Orthorhombic CsInHgSe2 from first principles

This crystal was derived from CsAuZnSe2 (Cmme; itself a constructed crystal) by replacing Au by In, then replacing Zn by Hg.

Method
We optimised the atoms and lattice with plane-wave r2SCAN in our DFT code, keeping the symmetry. For comparison we relaxed it with PBEsol (GPAW), LDA+SOC (our DFT code) and the machine-learned potential MACE-MPA-0.

Computing times, on virtual CPUs of a shared AMD EPYC server
Method | k-points | One run
r2SCAN (our DFT code) | 6×6×5 | 2.3 min on 1 CPU
r2SCAN (VASP) | 6×6×5 | not given
PBEsol (GPAW) | 6×6×5 | not given
LDA+SOC (our DFT code) | 6×6×5 | 1.7 min on 2 CPUs
r2SCAN+SOC (our DFT code) | 6×6×5 | 97 s on 4 CPUs
HSE06 (our DFT code) | 6×6×5 | 70 s on 12 CPUs
HSEsol+SOC (our DFT code) | 4×4×3 | 4.5 min on 12 CPUs
MACE-MPA-0 | n/a | under 1 s on 1 CPU
One run is the wall time to compute the 10-atom cell from scratch, at fixed geometry with those k-points, plus any analysis of its bands, orbitals and charges, which differs between methods.

A machine-learned potential finds that this structure, once disturbed, distorts and gains at least 112 meV per atom. The density of states is a broadened average over interpolated bands, and can be 20% or more from the value at the Fermi level itself.

Structure
The crystal is orthorhombic (Cmme). Its primitive cell in extended XYZ format, in Å:
10
Lattice="3.0292 -7.7266 0 3.0292 7.7266 0 0 0 7.7377" pbc="T T T"
Hg 4.544 0 0
Hg 1.515 0 0
Se 3.029 1.715 6.24
Se 3.029 -1.715 1.498
Se 3.029 6.011 6.24
Se 3.029 -6.011 1.498
Cs 3.029 3.863 1.563
Cs 3.029 -3.863 6.175
In 3.029 0 3.869
In 0 0 3.869

Properties
Band gap (eV): r2SCAN gives 0.02, PBEsol gives 0.00, LDA+SOC gives 0.00
Formation energy (eV/atom): r2SCAN gives −0.547, PBEsol gives −0.431, LDA+SOC gives −0.436, MACE-MPA-0 gives −0.435
Volume per atom (Å³): r2SCAN gives 36.22, PBEsol gives 34.52, LDA+SOC gives 32.29, MACE-MPA-0 gives 39.71
Density of states at E_F (states/eV per atom): PBEsol gives 0.11, LDA+SOC gives 0.13

Stability
At 0 K, MACE-MPA-0 finds it unstable, with imaginary vibration at the zone centre (down to 46i cm⁻¹).